Relaxed structures: Fm-3m Co2FeAl(111) on Pmn21 Ag3PSe4(010)

4 cells of Co2FeAl(111) on 1 of Ag3PSe4(010), with [1-21] along [001]; the film is strained by −0.1% and −1.4% in the plane and +0.8% along its normal. The learned potential PET-MAD placed the film on the substrate, for up to three pairs of terminations. DFT then relaxed up to 6 Å on each side of the interface, with the rest of the substrate held and the rest of the film rigid, and the same atoms of each slab alone.

The slab of Pmn21 Ag3PSe4(010) alone (24 Ag, 8 P and 32 Se atoms), relaxed in r2SCAN+rVV10:
64
Lattice="6.8173 0 0 0 7.9721 0 0 0 40.32" pbc="T T F"
Se 3.828 1.784 6.794
Se 3.832 6.195 6.792
Se 0.912 7.962 7.783
P 3.138 0.003 7.937
Ag 6.082 2.116 7.938
Ag 6.08 5.837 7.926
Ag 3.67 3.989 8.297
Se 0.799 3.983 8.826
Se 4.055 0.003 9.996
Ag 6.797 0 10.267
Se 4.387 3.985 10.83
P 6.618 3.987 10.807
Ag 3.01 1.806 11.561
Ag 3.01 6.166 11.561
Se 0.468 2.17 11.889
Se 0.468 5.802 11.889
Se 3.877 1.816 14.098
Se 3.877 6.157 14.098
Ag 6.419 2.18 14.425
Ag 6.419 5.792 14.425
Se 0.975 0 15.174
P 3.195 0 15.217
Ag 3.405 3.986 15.543
Se 0.72 3.986 15.917
Se 4.129 0 17.235
Ag 6.814 0 17.61
P 6.604 3.986 17.935
Se 4.384 3.986 17.979
Ag 3.01 1.806 18.727
Ag 3.01 6.166 18.727
Se 0.468 2.17 19.055
Se 0.468 5.802 19.055
Se 3.877 1.816 21.263
Se 3.877 6.157 21.263
Ag 6.419 2.18 21.591
Ag 6.419 5.792 21.591
Se 0.975 0 22.34
P 3.195 0 22.383
Ag 3.405 3.986 22.709
Se 0.72 3.986 23.083
Se 4.129 0 24.401
Ag 6.814 0 24.776
Se 4.384 3.986 25.144
P 6.604 3.986 25.101
Ag 3.01 1.806 25.893
Ag 3.01 6.166 25.893
Se 0.468 2.17 26.22
Se 0.468 5.802 26.22
Se 3.877 1.816 28.429
Se 3.877 6.157 28.429
Ag 6.419 2.18 28.757
Ag 6.419 5.792 28.757
Se 0.98 0 29.501
P 3.213 0 29.523
Ag 3.398 3.987 30.022
Se 0.664 3.986 30.304
Se 4.222 -0.001 31.501
Ag 0.261 0.007 32.044
Ag 2.681 1.867 32.394
P 6.571 3.99 32.36
Ag 2.684 6.096 32.39
Se 4.338 3.983 32.498
Se 0.417 2.2 33.512
Se 0.415 5.783 33.508

The strained slab of Fm-3m Co2FeAl(111) alone (16 Al, 32 Co and 16 Fe atoms), relaxed in r2SCAN+rVV10:
64
Lattice="6.8173 0 0 0 7.9721 0 0 0 25.6" pbc="T T F"
Fe 5.142 1.303 6.769
Fe 1.734 3.296 6.769
Fe 5.142 5.289 6.769
Fe 1.734 7.282 6.769
Co 0.606 1.303 7.479
Co 4.015 3.296 7.479
Co 0.606 5.289 7.479
Co 4.015 7.282 7.479
Al 2.883 1.303 8.266
Al 6.292 3.296 8.266
Al 2.883 5.289 8.266
Al 6.292 7.282 8.266
Co 5.16 1.303 9.092
Co 1.752 3.296 9.092
Co 5.16 5.289 9.092
Co 1.752 7.282 9.092
Fe 0.619 1.303 9.953
Fe 4.028 3.296 9.953
Fe 0.619 5.289 9.953
Fe 4.028 7.282 9.953
Co 2.895 1.303 10.74
Co 6.304 3.296 10.74
Co 2.895 5.289 10.74
Co 6.304 7.282 10.74
Al 5.171 1.303 11.573
Al 1.762 3.296 11.573
Al 5.171 5.289 11.573
Al 1.762 7.282 11.573
Co 0.631 1.303 12.389
Co 4.04 3.296 12.389
Co 0.631 5.289 12.389
Co 4.04 7.282 12.389
Fe 2.904 1.303 13.211
Fe 6.312 3.296 13.211
Fe 2.904 5.289 13.211
Fe 6.312 7.282 13.211
Co 5.176 1.303 14.032
Co 1.767 3.296 14.032
Co 5.176 5.289 14.032
Co 1.767 7.282 14.032
Al 0.631 1.303 14.853
Al 4.04 3.296 14.853
Al 0.631 5.289 14.853
Al 4.04 7.282 14.853
Co 2.904 1.303 15.674
Co 6.312 3.296 15.674
Co 2.904 5.289 15.674
Co 6.312 7.282 15.674
Fe 5.176 1.303 16.496
Fe 1.767 3.296 16.496
Fe 5.176 5.289 16.496
Fe 1.767 7.282 16.496
Co 0.631 1.303 17.317
Co 4.04 3.296 17.317
Co 0.631 5.289 17.317
Co 4.04 7.282 17.317
Al 2.904 1.303 18.138
Al 6.312 3.296 18.138
Al 2.904 5.289 18.138
Al 6.312 7.282 18.138
Co 5.176 1.303 18.959
Co 1.767 3.296 18.959
Co 5.176 5.289 18.959
Co 1.767 7.282 18.959

The interface (24 Ag, 16 Al, 32 Co, 16 Fe, 8 P and 32 Se atoms), relaxed in r2SCAN+rVV10:
128
Lattice="6.8173 0 0 0 7.9721 0 0 0 53.76" pbc="T T F"
Se 3.828 1.784 6.759
Se 3.832 6.195 6.758
Se 0.912 7.962 7.748
P 3.138 0.003 7.902
Ag 6.082 2.116 7.904
Ag 6.08 5.837 7.891
Ag 3.67 3.989 8.263
Se 0.799 3.983 8.791
Se 4.055 0.003 9.962
Ag 6.797 0 10.232
Se 4.387 3.985 10.795
P 6.618 3.987 10.773
Ag 3.01 1.806 11.527
Ag 3.01 6.166 11.527
Se 0.468 2.17 11.854
Se 0.468 5.802 11.854
Se 3.877 1.816 14.063
Se 3.877 6.157 14.063
Ag 6.419 2.18 14.391
Ag 6.419 5.792 14.391
Se 0.975 0 15.139
P 3.195 0 15.183
Ag 3.405 3.986 15.508
Se 0.72 3.986 15.883
Se 4.129 0 17.2
Ag 6.814 0 17.575
Se 4.384 3.986 17.944
P 6.604 3.986 17.901
Ag 3.01 1.806 18.692
Ag 3.01 6.166 18.692
Se 0.468 2.17 19.02
Se 0.468 5.802 19.02
Se 3.877 1.816 21.229
Se 3.877 6.157 21.229
Ag 6.419 2.18 21.557
Ag 6.419 5.792 21.557
Se 0.975 0 22.305
P 3.195 0 22.349
Ag 3.405 3.986 22.674
Se 0.72 3.986 23.049
Se 4.129 0 24.366
Ag 6.814 0 24.741
Se 4.384 3.986 25.11
P 6.604 3.986 25.066
Ag 3.01 1.806 25.858
Ag 3.01 6.166 25.858
Se 0.468 2.17 26.186
Se 0.468 5.802 26.186
Se 3.877 1.816 28.395
Se 3.877 6.157 28.395
Ag 6.419 2.18 28.722
Ag 6.419 5.792 28.722
Ag 2.745 4 29.419
P 3.127 0.002 29.499
Se 0.948 0.089 29.767
Se 0.402 3.957 30.383
Ag 6.203 6.364 31.396
Se 4.176 0.064 31.542
Se 4.062 3.969 32.122
Se 0.895 4.991 33.237
Ag 3.528 6.239 33.436
Ag 3.355 1.782 33.471
P 5.728 3.795 33.701
Se 0.03 0.16 33.983
Co 2.456 3.972 34.694
Co 5.873 5.873 34.681
Co 5.752 2 34.834
Co 2.275 7.949 34.857
Fe 1.253 2.017 35.566
Fe 1.273 5.891 35.594
Fe 4.603 7.91 35.555
Fe 4.637 3.992 35.69
Co 3.523 1.949 36.271
Co 3.52 5.974 36.295
Co 0.103 3.946 36.367
Co 0.084 7.947 36.354
Al 5.784 1.966 37.228
Al 2.386 3.953 37.168
Al 5.795 5.952 37.172
Al 2.365 7.947 37.222
Co 1.251 1.972 38.005
Co 4.648 3.962 38.03
Co 1.247 5.949 38.007
Co 4.653 7.941 37.989
Fe 3.521 1.963 38.832
Fe 0.119 3.96 38.834
Fe 3.523 5.952 38.83
Fe 0.11 7.943 38.833
Co 5.796 1.965 39.65
Co 2.392 3.958 39.634
Co 5.795 5.95 39.635
Co 2.393 7.944 39.643
Al 1.262 1.964 40.469
Al 4.67 3.957 40.469
Al 1.262 5.95 40.469
Al 4.67 7.944 40.469
Co 3.534 1.964 41.29
Co 0.125 3.957 41.29
Co 3.534 5.95 41.29
Co 0.125 7.944 41.29
Fe 5.806 1.964 42.112
Fe 2.398 3.957 42.112
Fe 5.806 5.95 42.112
Fe 2.398 7.944 42.112
Co 1.262 1.964 42.933
Co 4.67 3.957 42.933
Co 1.262 5.95 42.933
Co 4.67 7.944 42.933
Al 3.534 1.964 43.754
Al 0.125 3.957 43.754
Al 3.534 5.95 43.754
Al 0.125 7.944 43.754
Co 5.806 1.964 44.575
Co 2.398 3.957 44.575
Co 5.806 5.95 44.575
Co 2.398 7.944 44.575
Fe 1.262 1.964 45.397
Fe 4.67 3.957 45.397
Fe 1.262 5.95 45.397
Fe 4.67 7.944 45.397
Co 3.534 1.964 46.218
Co 0.125 3.957 46.218
Co 3.534 5.95 46.218
Co 0.125 7.944 46.218
Al 5.806 1.964 47.039
Al 2.398 3.957 47.039
Al 5.806 5.95 47.039
Al 2.398 7.944 47.039

The strained slab of Fm-3m Co2FeAl(111) alone (16 Al, 32 Co and 16 Fe atoms), relaxed in r2SCAN+rVV10:
64
Lattice="6.8173 0 0 0 7.9721 0 0 0 25.6" pbc="T T F"
Co 5.387 1.911 6.711
Co 1.979 3.904 6.711
Co 5.387 5.897 6.711
Co 1.979 7.89 6.711
Fe 0.846 1.911 7.556
Fe 4.254 3.904 7.556
Fe 0.846 5.897 7.556
Fe 4.254 7.89 7.556
Co 3.123 1.911 8.196
Co 6.531 3.904 8.196
Co 3.123 5.897 8.196
Co 6.531 7.89 8.196
Al 5.399 1.911 9.112
Al 1.991 3.904 9.112
Al 5.399 5.897 9.112
Al 1.991 7.89 9.112
Co 0.859 1.911 9.932
Co 4.268 3.904 9.932
Co 0.859 5.897 9.932
Co 4.268 7.89 9.932
Fe 3.136 1.911 10.749
Fe 6.544 3.904 10.749
Fe 3.136 5.897 10.749
Fe 6.544 7.89 10.749
Co 5.411 1.911 11.555
Co 2.003 3.904 11.555
Co 5.411 5.897 11.555
Co 2.003 7.89 11.555
Al 0.873 1.911 12.389
Al 4.282 3.904 12.389
Al 0.873 5.897 12.389
Al 4.282 7.89 12.389
Co 3.145 1.911 13.211
Co 6.554 3.904 13.211
Co 3.145 5.897 13.211
Co 6.554 7.89 13.211
Fe 5.418 1.911 14.032
Fe 2.009 3.904 14.032
Fe 5.418 5.897 14.032
Fe 2.009 7.89 14.032
Co 0.873 1.911 14.853
Co 4.282 3.904 14.853
Co 0.873 5.897 14.853
Co 4.282 7.89 14.853
Al 3.145 1.911 15.674
Al 6.554 3.904 15.674
Al 3.145 5.897 15.674
Al 6.554 7.89 15.674
Co 5.418 1.911 16.496
Co 2.009 3.904 16.496
Co 5.418 5.897 16.496
Co 2.009 7.89 16.496
Fe 0.873 1.911 17.317
Fe 4.282 3.904 17.317
Fe 0.873 5.897 17.317
Fe 4.282 7.89 17.317
Co 3.145 1.911 18.138
Co 6.554 3.904 18.138
Co 3.145 5.897 18.138
Co 6.554 7.89 18.138
Al 5.418 1.911 18.959
Al 2.009 3.904 18.959
Al 5.418 5.897 18.959
Al 2.009 7.89 18.959

The interface (24 Ag, 16 Al, 32 Co, 16 Fe, 8 P and 32 Se atoms), relaxed in r2SCAN+rVV10:
128
Lattice="6.8173 0 0 0 7.9721 0 0 0 56" pbc="T T F"
Se 3.828 1.784 7.548
Se 3.832 6.195 7.547
Se 0.912 7.962 8.537
P 3.138 0.003 8.691
Ag 6.082 2.116 8.692
Ag 6.08 5.837 8.68
Ag 3.67 3.989 9.052
Se 0.799 3.983 9.58
Se 4.055 0.003 10.751
Ag 6.797 0 11.021
Se 4.387 3.985 11.584
P 6.618 3.987 11.561
Ag 3.01 1.806 12.315
Ag 3.01 6.166 12.315
Se 0.468 2.17 12.643
Se 0.468 5.802 12.643
Se 3.877 1.816 14.852
Se 3.877 6.157 14.852
Ag 6.419 2.18 15.179
Ag 6.419 5.792 15.179
Se 0.975 0 15.928
P 3.195 0 15.971
Ag 3.405 3.986 16.297
Se 0.72 3.986 16.672
Se 4.129 0 17.989
Ag 6.814 0 18.364
Se 4.384 3.986 18.733
P 6.604 3.986 18.689
Ag 3.01 1.806 19.481
Ag 3.01 6.166 19.481
Se 0.468 2.17 19.809
Se 0.468 5.802 19.809
Se 3.877 1.816 22.018
Se 3.877 6.157 22.018
Ag 6.419 2.18 22.345
Ag 6.419 5.792 22.345
Se 0.975 0 23.094
P 3.195 0 23.137
Ag 3.405 3.986 23.463
Se 0.72 3.986 23.837
Se 4.129 0 25.155
Ag 6.814 0 25.53
Se 4.384 3.986 25.899
P 6.604 3.986 25.855
Ag 3.01 1.806 26.647
Ag 3.01 6.166 26.647
Se 0.468 2.17 26.975
Se 0.468 5.802 26.975
Se 3.877 1.816 29.183
Se 3.877 6.157 29.183
Ag 6.419 2.18 29.511
Ag 6.419 5.792 29.511
Se 0.984 0 30.218
P 3.207 0 30.355
Ag 3.523 3.986 30.563
Se 0.859 3.986 30.875
Se 3.956 7.97 32.5
Ag 6.576 0.006 32.562
Se 4.583 3.985 32.941
P 6.812 3.987 32.908
Se 0.874 2.113 33.874
Se 0.871 5.863 33.872
Ag 3.965 1.916 34.513
Ag 3.954 6.051 34.513
Al 3.35 -0.001 36.223
Al 0.007 1.848 36.174
Al 3.358 3.983 36.234
Al 0.008 6.12 36.174
Co 4.56 2.017 37.03
Co 4.56 5.952 37.029
Co 1.086 3.985 37.079
Co 1.135 7.971 37.174
Fe 2.25 2.01 37.734
Fe 2.25 5.959 37.733
Fe 5.663 7.97 37.741
Fe 5.66 3.985 37.852
Co 6.798 1.989 38.634
Co 6.799 5.98 38.634
Co 3.389 7.971 38.645
Co 3.377 3.985 38.653
Al 4.516 1.981 39.459
Al 1.113 3.985 39.477
Al 4.516 5.988 39.458
Al 1.118 7.971 39.509
Co 2.25 1.996 40.271
Co 5.651 3.985 40.277
Co 2.25 5.973 40.271
Co 5.65 7.971 40.27
Fe 6.789 1.99 41.08
Fe 3.377 3.985 41.092
Fe 6.789 5.98 41.08
Fe 3.381 7.971 41.084
Co 4.514 1.992 41.91
Co 1.105 3.985 41.91
Co 4.514 5.978 41.91
Co 1.105 7.971 41.91
Al 2.242 1.992 42.731
Al 5.65 3.985 42.731
Al 2.242 5.978 42.731
Al 5.65 7.971 42.731
Co 6.786 1.992 43.552
Co 3.378 3.985 43.552
Co 6.786 5.978 43.552
Co 3.378 7.971 43.552
Fe 4.514 1.992 44.373
Fe 1.105 3.985 44.373
Fe 4.514 5.978 44.373
Fe 1.105 7.971 44.373
Co 2.242 1.992 45.195
Co 5.65 3.985 45.195
Co 2.242 5.978 45.195
Co 5.65 7.971 45.195
Al 6.786 1.992 46.016
Al 3.378 3.985 46.016
Al 6.786 5.978 46.016
Al 3.378 7.971 46.016
Co 4.514 1.992 46.837
Co 1.105 3.985 46.837
Co 4.514 5.978 46.837
Co 1.105 7.971 46.837
Fe 2.242 1.992 47.659
Fe 5.65 3.985 47.659
Fe 2.242 5.978 47.659
Fe 5.65 7.971 47.659
Co 6.786 1.992 48.48
Co 3.378 3.985 48.48
Co 6.786 5.978 48.48
Co 3.378 7.971 48.48

The strained slab of Fm-3m Co2FeAl(111) alone (16 Al, 32 Co and 16 Fe atoms), relaxed in r2SCAN+rVV10:
64
Lattice="6.8173 0 0 0 7.9721 0 0 0 25.6" pbc="T T F"
Al 3.609 0.005 6.748
Al 0.201 1.998 6.748
Al 3.609 3.991 6.748
Al 0.201 5.984 6.748
Co 1.331 0.005 7.579
Co 4.74 1.998 7.579
Co 1.331 3.991 7.579
Co 4.74 5.984 7.579
Fe 5.871 0.005 8.194
Fe 2.462 1.998 8.194
Fe 5.871 3.991 8.194
Fe 2.462 5.984 8.194
Co 3.592 0.005 9.146
Co 0.184 1.998 9.146
Co 3.592 3.991 9.146
Co 0.184 5.984 9.146
Al 1.314 0.005 9.955
Al 4.723 1.998 9.955
Al 1.314 3.991 9.955
Al 4.723 5.984 9.955
Co 5.856 0.005 10.754
Co 2.447 1.998 10.754
Co 5.856 3.991 10.754
Co 2.447 5.984 10.754
Fe 3.58 0.005 11.564
Fe 0.171 1.998 11.564
Fe 3.58 3.991 11.564
Fe 0.171 5.984 11.564
Co 1.304 0.005 12.389
Co 4.712 1.998 12.389
Co 1.304 3.991 12.389
Co 4.712 5.984 12.389
Al 5.849 0.005 13.211
Al 2.44 1.998 13.211
Al 5.849 3.991 13.211
Al 2.44 5.984 13.211
Co 3.576 0.005 14.032
Co 0.168 1.998 14.032
Co 3.576 3.991 14.032
Co 0.168 5.984 14.032
Fe 1.304 0.005 14.853
Fe 4.712 1.998 14.853
Fe 1.304 3.991 14.853
Fe 4.712 5.984 14.853
Co 5.849 0.005 15.674
Co 2.44 1.998 15.674
Co 5.849 3.991 15.674
Co 2.44 5.984 15.674
Al 3.576 0.005 16.496
Al 0.168 1.998 16.496
Al 3.576 3.991 16.496
Al 0.168 5.984 16.496
Co 1.304 0.005 17.317
Co 4.712 1.998 17.317
Co 1.304 3.991 17.317
Co 4.712 5.984 17.317
Fe 5.849 0.005 18.138
Fe 2.44 1.998 18.138
Fe 5.849 3.991 18.138
Fe 2.44 5.984 18.138
Co 3.576 0.005 18.959
Co 0.168 1.998 18.959
Co 3.576 3.991 18.959
Co 0.168 5.984 18.959
